Relaxed point defects in TiHf3B8O20 (P1)

Each is one defect in a periodic cell, named by the atoms that it adds and removes. Nearby atoms may have rearranged, and its site needn't be the most stable one. Unless it was free, the lattice is the bulk crystal's, which may come from another functional.

O in place of one B atom (B31Hf12O81Ti4, charge +1), loosely relaxed in r2SCAN:
128
Lattice="8.6868 6.8408 -0.0159 -8.7359 6.903 -0.0259 -0.0974 6.845 8.9087" pbc="T T T"
O 0.958 2.779 0.291
O -3.402 9.649 0.252
O 0.973 9.647 0.261
O 5.328 9.624 0.254
O 5.859 5.338 0.485
O -2.872 5.369 0.472
O 1.512 5.374 0.495
O 1.473 12.259 0.472
B -6.719 8.765 0.64
B -2.347 8.717 0.67
B 2.019 8.73 0.671
B 6.389 8.73 0.665
Hf -0.128 4.344 1.396
O -3.003 7.613 1.352
O 1.35 7.609 1.363
O 5.753 7.591 1.392
O -7.355 7.671 1.437
B -2.413 6.324 1.5
B 1.989 6.326 1.513
B 6.332 6.269 1.506
O -5.617 9.232 1.534
Hf -0.018 11.035 1.504
Hf -4.356 11.067 1.491
Hf 4.324 11.05 1.523
B 1.954 13.186 1.5
O -0.966 6.306 1.592
O 3.407 6.32 1.648
O -0.975 13.147 1.62
O -1.316 2.441 1.658
O -5.326 6.343 1.663
O 2.995 9.231 1.669
O -1.373 9.25 1.658
O 1.695 3.387 2.496
O -3.076 5.758 2.731
O 1.227 12.636 2.74
O -3.117 12.656 2.715
O 1.252 5.835 2.76
O 5.257 9.635 2.848
O -3.49 9.707 2.838
Ti 4.344 7.602 2.94
O 0.866 9.614 2.857
B 2.293 9.643 2.931
B 6.685 9.648 2.917
B -2.071 9.679 2.923
Ti -0.041 7.63 2.962
Ti -4.524 7.672 3.009
Ti -0.099 14.282 2.984
O -1.414 4.154 3.125
O -1.487 11.019 3.083
O 2.84 10.992 3.089
O -5.866 11.102 3.179
O -7.844 9.71 3.266
B -2.101 5.315 3.747
B -2.151 12.139 3.728
B 2.183 5.384 3.808
B 2.218 12.132 3.759
O -5.808 8.624 3.931
O -1.54 8.748 3.905
O 2.844 8.714 3.908
O -1.519 15.589 3.857
O -1.044 6.244 4.114
O 3.318 6.187 4.145
O -1.079 13.059 4.126
O 3.282 13.023 4.152
O 0.922 7.533 4.647
O -3.439 14.402 4.609
O -3.428 7.523 4.662
O 0.903 14.359 4.656
O -2.918 11.837 4.921
O 1.427 11.809 4.944
O 5.829 11.83 4.944
O -7.297 11.891 4.956
B -2.359 15.301 5.032
B -2.364 8.423 5.07
B 2.013 8.408 5.071
B 2.025 15.255 5.051
O 5.722 9.538 5.714
O -3.007 9.566 5.747
O 1.366 16.41 5.729
O 1.369 9.543 5.754
Hf -0.109 6.086 5.946
B -6.766 10.902 5.919
B -2.422 10.878 5.904
B 1.942 10.865 5.924
B 6.311 10.85 5.909
Hf 4.269 12.936 5.934
Hf -4.446 12.957 5.943
O -5.354 10.942 6.019
O -1.007 10.902 6.022
O 3.356 10.889 6.029
O 7.725 10.873 6.03
Hf -0.085 12.939 5.969
O -1.409 7.913 6.123
O 2.948 7.876 6.113
O -1.423 14.786 6.087
O 2.938 14.752 6.132
O 1.229 11.322 7.202
O 5.597 11.284 7.193
O -3.152 11.357 7.168
O -3.555 14.372 7.231
O 1.213 18.182 7.182
O 0.819 7.446 7.256
Hf 4.26 9.496 7.348
O 0.809 14.32 7.268
O 5.162 14.327 7.271
Hf -0.1 16.386 7.348
B -2.118 7.455 7.406
Hf -4.46 9.53 7.379
Hf -0.087 9.499 7.355
B -6.505 14.317 7.357
B -2.141 14.346 7.363
B 2.226 14.295 7.398
O -5.896 13.014 7.529
O -1.567 13.02 7.515
O 2.825 12.978 7.542
O 7.161 12.971 7.534
B 2.208 11.847 8.226
B 6.558 11.823 8.219
B -6.515 11.88 8.227
B -2.213 11.891 8.183
O -6.041 15.27 8.345
O -1.607 8.376 8.404
O 2.71 15.229 8.393
O -1.651 15.265 8.367
O 3.26 10.941 8.62
O -5.457 10.98 8.63
O -1.129 10.989 8.556
O -1.119 17.831 8.598

O in place of one B atom (B31Hf12O81Ti4, charge +3), loosely relaxed in r2SCAN:
128
Lattice="8.6868 6.8408 -0.0159 -8.7359 6.903 -0.0259 -0.0974 6.845 8.9087" pbc="T T T"
O -3.398 9.667 0.249
O 0.952 2.804 0.319
O 0.945 9.637 0.268
O 5.331 9.632 0.265
O -2.846 5.333 0.494
O 1.507 5.378 0.499
O 5.856 5.361 0.47
O 1.478 12.246 0.469
B -2.312 8.764 0.624
B 6.389 8.736 0.676
B -6.773 8.77 0.658
B 2.008 8.755 0.695
O -2.955 7.595 1.255
Hf -0.106 4.326 1.423
B -2.337 6.3 1.443
O 1.381 7.62 1.422
O 5.732 7.602 1.397
O -7.36 7.664 1.419
Hf -4.34 11.109 1.449
B 2.001 6.313 1.518
B 6.303 6.285 1.501
Hf -0.031 11.033 1.497
Hf 4.303 11.054 1.51
B 1.971 13.2 1.474
O -5.296 6.322 1.632
O -0.93 6.314 1.584
O 3.416 6.297 1.635
O -1.368 9.244 1.649
O -5.688 9.314 1.59
O -1.002 13.168 1.623
O -1.32 2.424 1.684
O 2.97 9.308 1.683
O -3.052 5.844 2.734
O 1.19 12.649 2.721
O -3.145 12.663 2.709
O 1.266 5.785 2.756
Ti -4.149 7.582 2.839
O -3.509 9.556 2.823
Ti 4.345 7.62 2.95
B -2.068 9.642 2.918
O 5.233 9.635 2.852
O 0.871 9.668 2.879
B 6.659 9.661 2.926
O -7.799 9.903 2.908
Ti -0.002 7.628 2.977
B 2.297 9.687 2.966
O -6.523 9.775 3.035
Ti -0.204 14.29 2.964
O -1.457 4.17 3.108
O -1.558 11.001 3.055
O -5.739 11.117 3.206
O 2.865 11.063 3.169
B -2.192 12.127 3.724
B 2.074 12.122 3.722
B -2.077 5.324 3.768
B 2.174 5.38 3.814
O -5.841 7.787 3.825
O -1.526 8.727 3.902
O 2.851 8.743 3.92
O -1.534 15.603 3.871
O -1.018 6.233 4.134
O 3.305 6.192 4.133
O -1.113 13.039 4.114
O 3.165 13.233 4.138
O -3.451 14.405 4.612
O -3.408 7.503 4.679
O 0.946 7.536 4.652
O 0.79 14.349 4.717
O -2.948 11.824 4.919
O 1.405 11.842 4.947
O 5.806 11.837 4.93
O -7.282 11.881 4.957
B -2.374 15.304 5.046
B -2.343 8.417 5.088
B 2.029 8.432 5.086
B 1.871 15.136 5.192
O 1.367 16.409 5.581
O 5.714 9.546 5.728
O -3.006 9.554 5.746
O 1.381 9.568 5.756
B -6.744 10.885 5.9
B -2.433 10.871 5.901
B 1.943 10.892 5.926
B 6.303 10.859 5.9
Hf -0.086 6.089 5.962
O -5.342 10.917 6.014
O -1.018 10.907 6.017
O 3.358 10.942 6.024
O 7.717 10.881 6.022
Hf -0.14 12.927 5.993
Hf 4.319 12.948 6.032
Hf -4.455 12.962 5.952
O -1.393 7.925 6.138
O 2.957 7.9 6.136
O 2.902 14.749 6.148
O -1.449 14.768 6.091
O -3.151 11.35 7.174
O 1.23 11.34 7.201
O 5.587 11.323 7.183
O -3.57 14.373 7.249
O 1.234 18.122 7.172
O 0.827 7.466 7.274
Hf 4.248 9.509 7.347
O 0.8 14.336 7.291
O 5.177 14.319 7.295
Hf -0.12 16.396 7.346
B -2.088 7.462 7.424
Hf -4.452 9.541 7.396
Hf -0.085 9.511 7.355
B -6.502 14.328 7.383
B -2.159 14.345 7.365
O -5.913 13.011 7.517
O -1.581 13.022 7.545
O 7.182 12.977 7.539
B 2.211 14.299 7.455
O 2.827 12.996 7.578
B 6.565 11.838 8.211
B -6.513 11.868 8.221
B -2.201 11.865 8.188
B 2.198 11.858 8.235
O -1.646 15.29 8.341
O -1.6 8.379 8.422
O 2.709 15.243 8.424
O -6.038 15.281 8.397
O -5.443 10.984 8.619
O -1.118 10.974 8.554
O 3.26 10.951 8.62
O -1.128 17.832 8.588

O in place of one B atom (B31Hf12O81Ti4, charge -1), loosely relaxed in r2SCAN:
128
Lattice="8.6868 6.8408 -0.0159 -8.7359 6.903 -0.0259 -0.0974 6.845 8.9087" pbc="T T T"
O -3.299 9.674 0.193
O 1.031 2.752 0.332
O 5.311 9.614 0.259
O 0.968 9.651 0.254
O -2.841 5.349 0.494
O 5.862 5.306 0.511
O 1.514 5.378 0.498
O 1.462 12.256 0.465
B -2.307 8.716 0.647
B 2.01 8.736 0.672
B 6.368 8.714 0.672
B -6.57 8.755 0.704
O -2.97 7.619 1.3
O 1.347 7.612 1.362
O 5.724 7.565 1.372
Hf -0.054 4.252 1.541
B -2.402 6.335 1.509
B 1.983 6.323 1.51
B 6.332 6.252 1.516
O -7.293 7.665 1.467
O -5.394 9.091 1.487
Hf -4.393 10.941 1.501
Hf -0.025 11.056 1.508
Hf 4.324 11.068 1.53
B 1.965 13.165 1.503
O -5.321 6.293 1.638
O -0.954 6.304 1.636
O -0.974 13.169 1.625
O -1.364 2.405 1.671
O 3.398 6.318 1.661
O -1.343 9.248 1.664
O 2.979 9.247 1.66
O 1.681 3.375 2.485
O -3.109 5.811 2.733
O 1.23 12.622 2.741
O -3.104 12.66 2.74
O 1.249 5.845 2.77
Ti 4.341 7.569 2.935
Ti -4.598 7.781 2.945
O 0.867 9.636 2.852
B 2.29 9.646 2.929
O 5.199 9.583 2.852
B 6.625 9.635 2.923
O -3.451 9.696 2.86
B -2.037 9.675 2.935
Ti -0.06 7.604 2.953
Ti -0.048 14.379 2.979
O -1.549 4.155 3.099
O -1.468 11.021 3.101
O 2.854 10.985 3.107
O -8.138 9.792 3.177
O -5.953 11.045 3.179
B -2.156 5.319 3.736
B -2.126 12.16 3.743
B 2.182 5.362 3.804
B 2.222 12.131 3.764
O -5.832 8.646 3.935
O -1.521 8.738 3.914
O 2.823 8.695 3.895
O 7.182 8.694 3.897
O -1.063 6.218 4.123
O 3.328 6.156 4.141
O 3.263 13.032 4.15
O -1.057 13.076 4.131
O -3.451 14.394 4.633
O -3.435 7.541 4.665
O 0.902 7.526 4.652
O 0.912 14.365 4.661
O 5.794 11.825 4.943
O -2.886 11.847 4.952
O 1.426 11.796 4.951
O -7.293 11.911 4.976
B -2.369 15.291 5.044
B 2.029 15.272 5.038
B -2.374 8.412 5.072
B 2.003 8.392 5.064
O 5.722 9.533 5.736
O 1.358 16.424 5.716
O 1.377 9.53 5.769
O -2.996 9.571 5.751
Hf -0.125 6.087 5.948
B -6.768 10.907 5.918
B -2.397 10.873 5.931
B 1.953 10.853 5.931
B 6.295 10.859 5.915
Hf -4.444 12.952 5.937
Hf 4.266 12.963 5.905
O -5.352 10.939 6.024
O 3.363 10.883 6.03
O 7.713 10.881 6.023
Hf -0.082 12.932 5.952
O 2.942 7.839 6.087
O -1.416 7.903 6.13
O -0.984 10.889 6.05
O -1.42 14.772 6.088
O 2.938 14.771 6.143
O -3.118 11.332 7.2
O 1.241 11.312 7.212
O 5.593 11.304 7.191
O -3.532 14.352 7.244
O 1.217 18.179 7.186
O 0.818 7.432 7.261
B -6.504 14.315 7.343
O 0.813 14.325 7.259
O 5.159 14.337 7.279
Hf -0.098 16.395 7.341
B -2.119 7.457 7.409
Hf -4.453 9.527 7.376
Hf -0.049 9.499 7.42
Hf 4.273 9.494 7.37
B -2.116 14.322 7.371
B 2.229 14.299 7.395
O -5.891 13.01 7.532
O -1.536 12.997 7.53
O 2.825 12.979 7.54
O 7.155 12.973 7.551
B 2.21 11.847 8.239
B 6.548 11.819 8.234
B -6.515 11.881 8.229
B -2.156 11.858 8.226
O -6.031 15.272 8.293
O -1.612 8.378 8.41
O -1.593 15.24 8.36
O 2.708 15.229 8.397
O 3.258 10.928 8.622
O -5.455 10.983 8.633
O -1.079 10.965 8.616
O -1.107 17.834 8.588

O in place of one B atom (B31Hf12O81Ti4, charge -3), loosely relaxed in r2SCAN:
128
Lattice="8.6868 6.8408 -0.0159 -8.7359 6.903 -0.0259 -0.0974 6.845 8.9087" pbc="T T T"
O 1.077 2.722 0.304
O 0.892 9.597 0.288
O 5.33 9.628 0.317
O -3.476 9.687 0.269
O 1.47 5.449 0.415
O 5.842 5.345 0.503
O -2.851 5.378 0.499
O 1.497 12.08 0.548
B -6.673 8.604 0.62
B 6.389 8.728 0.688
B -2.434 8.786 0.666
B 1.998 8.756 0.674
O -7.412 7.486 1.19
O 5.734 7.578 1.348
O -3.101 7.644 1.376
O 1.385 7.646 1.365
B 1.925 6.315 1.523
B 6.349 6.266 1.508
B -2.428 6.352 1.502
Hf -0.094 11.031 1.522
Hf 4.348 11.062 1.544
B 1.937 13.095 1.475
Hf 0.236 4.158 1.639
O -5.328 6.274 1.638
O 3.376 6.299 1.603
O -1.046 6.456 1.599
O -1.476 9.328 1.641
Hf -4.526 11.172 1.636
O -0.967 13.145 1.598
O -1.338 2.363 1.693
O -5.687 8.887 1.695
O 2.981 9.282 1.675
O 2.316 3.964 2.379
O 1.034 5.891 2.632
O -3.106 5.791 2.747
O -3.06 12.724 2.738
O -7.937 9.322 2.843
B -6.512 9.529 2.798
O 0.86 9.7 2.842
O 1.232 12.668 2.754
Ti -0.006 7.502 2.877
Ti -4.468 7.634 2.915
Ti 4.353 7.678 2.888
O -3.557 9.741 2.874
B -2.128 9.703 2.946
B 2.272 9.698 2.945
O 5.248 9.652 2.869
B 6.687 9.65 2.933
Ti -0.055 14.405 2.935
O -1.429 4.156 3.105
O 2.867 11.032 3.131
O -1.515 11.032 3.151
B -2.101 5.299 3.745
B -2.121 12.201 3.782
B 2.211 12.173 3.758
O 3.269 6.419 3.943
O -1.588 8.745 3.876
O 2.807 8.766 3.921
O -5.871 8.897 3.947
O -4.985 11.975 3.911
O -1.552 15.619 3.905
O -1.08 6.222 4.128
O -1.029 13.098 4.123
O 3.252 13.122 4.123
O 0.861 7.584 4.641
O -3.472 14.437 4.603
O -3.467 7.554 4.657
O 0.934 14.382 4.659
O 5.787 11.81 4.929
B -2.371 8.457 5.049
O 1.444 11.839 4.954
B -2.395 15.291 5.046
B 1.962 8.408 5.059
O -2.805 11.942 5.059
B 1.958 15.362 5.057
O -7.176 12.074 5.266
O -3.003 9.609 5.702
O 1.253 16.483 5.655
O 5.714 9.541 5.776
O 1.382 9.556 5.792
Hf -4.67 12.885 5.752
Hf -0.067 6.099 5.9
B 1.951 10.881 5.935
B 6.289 10.869 5.927
Hf 4.26 12.974 5.918
B -6.797 10.934 5.994
B -2.369 10.897 5.973
O 3.365 10.91 6.034
O 7.702 10.896 6.035
Hf -0.108 12.97 5.957
O 2.889 7.806 6.075
O -1.431 7.948 6.116
O -5.364 10.834 6.14
O -0.945 10.89 6.067
O -1.459 14.754 6.103
O 2.91 14.837 6.116
O 1.249 11.34 7.198
O 5.572 11.334 7.194
O -3.604 14.296 7.203
O 0.804 7.46 7.276
O -3.015 11.224 7.276
B -6.518 14.277 7.346
O 5.161 14.336 7.256
O 0.8 14.369 7.26
O 1.247 18.004 7.333
B -2.104 7.47 7.382
Hf -4.406 9.542 7.396
Hf -0.061 9.526 7.429
Hf 4.263 9.503 7.402
B -2.21 14.291 7.371
B 2.22 14.352 7.376
Hf -0.144 16.388 7.359
O 2.819 13.024 7.499
O 7.16 12.994 7.543
O -5.952 12.964 7.564
O -1.537 13.001 7.561
B 2.203 11.883 8.226
B 6.529 11.855 8.233
B -6.505 11.796 8.273
B -2.096 11.838 8.281
O -5.989 15.225 8.311
O -1.625 8.412 8.391
O -1.747 15.266 8.369
O 2.702 15.268 8.393
O 3.239 10.972 8.642
O -1.151 17.839 8.582
O -5.387 10.974 8.667
O -1.002 10.986 8.707

O in place of one B atom (B31Hf12O81Ti4, charge +2, atomic moments summing to 0.9 μB), loosely relaxed in r2SCAN:
128
Lattice="8.6868 6.8408 -0.0159 -8.7359 6.903 -0.0259 -0.0974 6.845 8.9087" pbc="T T T"
O -3.35 9.674 0.207
O 0.949 9.648 0.258
O 5.333 9.626 0.265
O 1.031 2.82 0.368
O -2.839 5.337 0.493
O 5.847 5.336 0.478
O 1.513 5.393 0.503
O 1.476 12.245 0.462
B -2.295 8.764 0.609
B 6.384 8.719 0.679
B -6.653 8.766 0.707
B 2.009 8.767 0.689
O -2.95 7.606 1.244
O 1.379 7.635 1.412
O 5.715 7.585 1.388
O -7.344 7.661 1.418
Hf -0.054 4.299 1.462
B -2.341 6.307 1.452
B 1.997 6.33 1.521
B 6.287 6.265 1.502
Hf -4.376 11.021 1.459
Hf -0.034 11.045 1.487
Hf 4.315 11.055 1.511
B 1.96 13.196 1.472
O -5.305 6.311 1.622
O -0.931 6.314 1.596
O -5.51 9.145 1.565
O -1.354 9.246 1.646
O -1.009 13.171 1.616
O -1.32 2.389 1.693
O 3.408 6.299 1.658
O 2.968 9.326 1.673
O -3.078 5.867 2.723
O -3.146 12.643 2.715
O 1.184 12.645 2.718
O 1.252 5.823 2.764
Ti -4.225 7.651 2.758
O -3.48 9.587 2.826
O 5.22 9.624 2.846
B -2.044 9.651 2.919
O 0.873 9.69 2.869
B 6.643 9.656 2.924
Ti -0.195 14.331 2.936
O 0.83 3.016 3.016
Ti -0.014 7.62 2.97
Ti 4.33 7.591 2.957
B 2.296 9.699 2.956
O -1.5 4.176 3.08
O -1.528 11.005 3.067
O -5.862 11.092 3.108
O -6.604 9.834 3.25
O 2.869 11.073 3.171
B -2.106 5.335 3.749
B -2.176 12.136 3.723
B 2.074 12.132 3.723
B 2.181 5.385 3.81
O -5.859 7.792 3.839
O -1.517 8.728 3.9
O 2.841 8.748 3.907
O 7.188 8.708 3.902
O -1.034 6.23 4.126
O 3.299 6.207 4.142
O -1.108 13.061 4.102
O 3.156 13.234 4.137
O -3.453 14.402 4.619
O -3.427 7.522 4.654
O 0.934 7.542 4.652
O 0.778 14.357 4.721
O -2.92 11.832 4.933
O 1.402 11.843 4.949
O 5.79 11.838 4.918
O -7.28 11.875 4.952
B -2.378 15.303 5.047
B -2.356 8.412 5.074
B 2.024 8.431 5.076
B 1.871 15.13 5.187
O 5.711 9.545 5.732
O -3.002 9.557 5.741
O 1.362 16.392 5.652
O 1.385 9.568 5.764
B -6.751 10.885 5.905
B -2.414 10.866 5.913
B 1.946 10.894 5.929
B 6.292 10.864 5.897
Hf -4.459 12.963 5.933
Hf -0.097 6.091 5.953
O -5.345 10.912 6.002
O -1 10.892 6.039
O 7.707 10.888 6.015
O 3.358 10.951 6.02
Hf -0.145 12.926 5.984
Hf 4.323 12.966 6.011
O -1.403 7.913 6.13
O 2.956 7.892 6.112
O 2.903 14.737 6.149
O -1.448 14.766 6.091
O -3.134 11.332 7.185
O 1.236 11.343 7.209
O 5.58 11.338 7.173
O -3.562 14.367 7.246
O 1.228 18.142 7.168
O 0.823 7.463 7.262
Hf 4.244 9.503 7.346
O 0.803 14.319 7.295
O 5.175 14.329 7.287
Hf -0.118 16.401 7.342
B -2.087 7.465 7.415
Hf -4.444 9.544 7.387
Hf -0.047 9.51 7.403
B -6.502 14.334 7.363
B -2.152 14.336 7.365
O -5.91 13.015 7.51
O -1.573 13.01 7.543
O 7.177 12.98 7.544
B 2.213 14.292 7.455
O 2.841 12.994 7.586
B 6.553 11.837 8.215
B -6.513 11.875 8.213
B -2.183 11.854 8.201
B 2.206 11.859 8.243
O -6.033 15.283 8.343
O -1.619 15.271 8.34
O -1.598 8.381 8.419
O 2.71 15.247 8.418
O 3.253 10.936 8.625
O -5.442 10.989 8.613
O -1.097 10.969 8.588
O -1.129 17.833 8.579

O in place of one B atom (B31Hf12O81Ti4, charge -2, atomic moments summing to 0.9 μB), loosely relaxed in r2SCAN:
128
Lattice="8.6868 6.8408 -0.0159 -8.7359 6.903 -0.0259 -0.0974 6.845 8.9087" pbc="T T T"
O 1.054 2.741 0.304
O 0.91 9.63 0.273
O 5.33 9.642 0.277
O -3.454 9.679 0.259
O 1.484 5.456 0.425
O 5.83 5.348 0.51
O -2.865 5.384 0.487
O 1.489 12.099 0.549
B -6.688 8.632 0.618
B 6.388 8.746 0.672
B -2.406 8.777 0.674
B 1.997 8.767 0.666
O -7.407 7.505 1.21
O 5.726 7.591 1.338
O 1.36 7.66 1.339
O -3.072 7.636 1.377
B -2.422 6.333 1.501
B 1.914 6.344 1.535
B 6.347 6.28 1.499
Hf -0.083 11.037 1.526
Hf 4.333 11.052 1.539
B 1.939 13.106 1.482
Hf 0.195 4.196 1.632
O -5.327 6.276 1.64
O -1.033 6.39 1.596
Hf -4.509 11.121 1.572
O -0.975 13.16 1.602
O -1.352 2.385 1.685
O 3.364 6.347 1.683
O -5.686 8.931 1.673
O -1.452 9.307 1.657
O 2.974 9.294 1.656
O 2.306 3.981 2.384
O 1.049 5.916 2.647
O -3.116 5.782 2.744
O -3.07 12.759 2.743
O -7.948 9.337 2.842
B -6.524 9.532 2.8
O 0.864 9.682 2.847
O 1.234 12.66 2.755
Ti -0.01 7.515 2.886
Ti -4.451 7.627 2.916
Ti 4.403 7.619 2.901
O 5.233 9.623 2.857
B 6.673 9.645 2.931
O -3.555 9.708 2.851
B -2.124 9.698 2.945
B 2.281 9.666 2.935
Ti -0.053 14.41 2.938
O -1.447 4.149 3.12
O -1.54 11.046 3.116
O 2.873 11.005 3.15
B -2.112 5.301 3.75
O -5.03 11.737 3.717
B -2.126 12.209 3.768
B 2.216 12.16 3.757
O 2.815 8.675 3.879
O 7.163 8.7 3.926
O -1.583 8.774 3.901
O -5.879 8.898 3.937
O 3.515 6.114 4.087
O -1.096 6.233 4.125
O -1.043 13.09 4.144
O 3.254 13.115 4.12
O 0.863 7.569 4.642
O -3.465 7.564 4.65
O -3.485 14.43 4.666
O 0.934 14.388 4.658
O 5.78 11.816 4.936
B 1.979 8.37 5.045
O 1.444 11.831 4.953
O -2.874 11.91 4.996
B -2.37 8.462 5.062
B -2.397 15.303 5.064
B 1.964 15.363 5.058
O -7.266 12.012 5.168
O -3.019 9.609 5.736
O 1.279 16.476 5.692
O 1.41 9.539 5.78
O 5.701 9.546 5.782
Hf -0.066 6.079 5.896
B -2.396 10.902 5.944
B 1.956 10.872 5.928
B 6.28 10.874 5.933
Hf 4.26 12.979 5.914
O 3.368 10.918 6.032
O 7.687 10.888 6.041
B -6.81 10.968 5.961
Hf -4.486 12.921 6.036
Hf -0.083 12.968 5.952
O 2.91 7.763 6.069
O -1.436 7.953 6.121
O -5.369 10.916 6.127
O -0.981 10.907 6.055
O -1.449 14.78 6.118
O 2.921 14.838 6.11
O -3.083 11.338 7.227
O 1.24 11.335 7.192
O 5.565 11.339 7.202
O 0.802 7.457 7.271
B -6.529 14.292 7.347
O -3.564 14.321 7.275
O 5.154 14.344 7.257
O 0.804 14.371 7.254
O 1.221 18.079 7.306
B -2.11 7.472 7.385
Hf -0.073 9.526 7.412
Hf 4.25 9.537 7.395
Hf -4.444 9.55 7.386
B -2.146 14.32 7.4
B 2.219 14.351 7.372
Hf -0.131 16.415 7.356
O 2.814 13.023 7.497
O 7.152 12.996 7.547
O -5.939 12.991 7.61
O -1.516 13.017 7.564
B 2.19 11.891 8.219
B 6.529 11.861 8.236
B -6.525 11.809 8.279
B -2.104 11.864 8.274
O -6.006 15.259 8.295
O -1.62 8.41 8.394
O -1.697 15.273 8.393
O 2.701 15.269 8.384
O 3.234 10.974 8.629
O -1.157 17.846 8.598
O -5.41 10.974 8.655
O -1.035 10.985 8.679

Hf in place of one O atom (B32Hf13O79Ti4, charge +4), loosely relaxed in r2SCAN:
128
Lattice="8.6868 6.8408 -0.0159 -8.7359 6.903 -0.0259 -0.0974 6.845 8.9087" pbc="T T T"
O 0.957 2.549 0.193
O 5.296 9.637 0.229
Hf 0.177 0.492 0.271
B 2.424 2.542 0.309
O 0.998 9.644 0.293
O -3.404 9.678 0.273
O 1.358 12.491 0.429
O -2.864 5.348 0.489
O 1.425 5.313 0.506
O 5.831 5.313 0.502
B -2.365 8.735 0.673
B 2.036 8.696 0.696
B 6.274 8.733 0.695
O 5.649 7.58 1.332
O -3.017 7.604 1.36
O 1.355 7.568 1.377
Hf -0.089 4.205 1.548
B -2.401 6.306 1.495
B 1.957 6.258 1.516
B 6.24 6.282 1.5
Hf 4.345 11.013 1.539
O -1.37 2.369 1.641
O 3.379 6.234 1.631
O -0.974 6.284 1.634
O -5.753 9.294 1.61
Hf -0.036 10.925 1.575
Hf -4.359 11.059 1.61
O -1.021 13.243 1.568
O -5.428 6.517 1.687
O -1.378 9.216 1.685
O 3.007 9.19 1.69
B 1.894 13.205 1.663
O -3.13 5.785 2.737
O -3.115 12.677 2.719
O 1.235 5.752 2.755
O -7.874 9.621 2.788
O 5.225 9.598 2.844
O 1.214 12.623 2.792
Ti -0.043 7.565 2.932
O -3.499 9.642 2.878
O 0.871 9.586 2.871
B 2.302 9.634 2.935
B 6.64 9.619 2.943
B -6.463 9.665 2.888
Ti -4.398 7.606 2.974
Ti 4.264 7.565 2.967
B -2.075 9.65 2.956
O -1.504 4.137 3.1
O -5.883 11.007 3.097
O -1.515 11.015 3.069
O 2.841 11 3.061
Ti -0.015 14.448 3.159
B -2.144 5.298 3.743
B 2.237 5.264 3.749
B -2.142 12.165 3.741
B 2.246 12.129 3.783
O -5.898 8.728 3.878
O -1.527 8.744 3.939
O 2.839 8.726 3.923
O -1.532 15.609 3.885
O -1.064 6.207 4.108
O 3.301 6.193 4.114
O 3.3 13.044 4.141
O -1.089 13.063 4.158
O -3.444 14.408 4.617
O -3.438 7.524 4.674
O 0.919 7.499 4.651
O 0.963 14.364 4.745
O -2.978 11.806 4.88
O -7.254 11.851 4.938
O 1.476 11.811 4.97
O 5.811 11.831 4.951
B -2.349 15.29 5.04
B -2.367 8.408 5.074
B 2.005 8.387 5.055
B 2.04 15.284 5.1
O 1.363 9.537 5.746
O 5.767 9.554 5.72
O -2.983 9.546 5.804
O 1.375 16.421 5.768
Hf -0.063 6.022 5.855
B 1.974 10.85 5.922
B -6.754 10.907 5.935
B -2.484 10.905 5.89
B 6.343 10.876 5.904
O -1.047 10.98 5.944
Hf -4.438 12.966 5.893
O 7.75 10.905 6.03
Hf 4.25 12.916 5.951
Hf -0.09 12.971 5.967
O -1.401 7.867 6.13
O 2.949 7.857 6.072
O -5.347 10.939 6.051
O 3.376 10.865 6.084
O 2.967 14.746 6.147
O -1.403 14.789 6.103
Hf -0.192 9.666 7.171
O 1.183 11.314 7.185
O 5.648 11.33 7.205
O -7.469 11.398 7.211
O -3.15 11.37 7.17
O -3.536 14.371 7.207
O 0.881 7.428 7.301
Hf 4.416 9.476 7.313
O 0.826 14.322 7.307
O 5.19 14.261 7.277
B -6.377 14.361 7.326
B -2.12 7.424 7.37
Hf -4.499 9.54 7.371
B -2.123 14.331 7.372
B 2.235 14.271 7.438
Hf -0.091 16.376 7.382
O -1.546 13.014 7.542
O -5.835 13.05 7.546
O 2.818 12.919 7.612
O 7.299 13.004 7.703
B 2.094 11.827 8.242
B -6.497 11.942 8.207
B -2.185 11.878 8.205
B 6.571 11.791 8.278
O -5.873 15.323 8.283
O -1.603 8.373 8.412
O 2.732 15.214 8.413
O -1.664 15.273 8.374
O -1.109 10.948 8.564
O -1.104 17.811 8.646
O 3.007 10.718 8.713
O -5.531 11.028 8.708
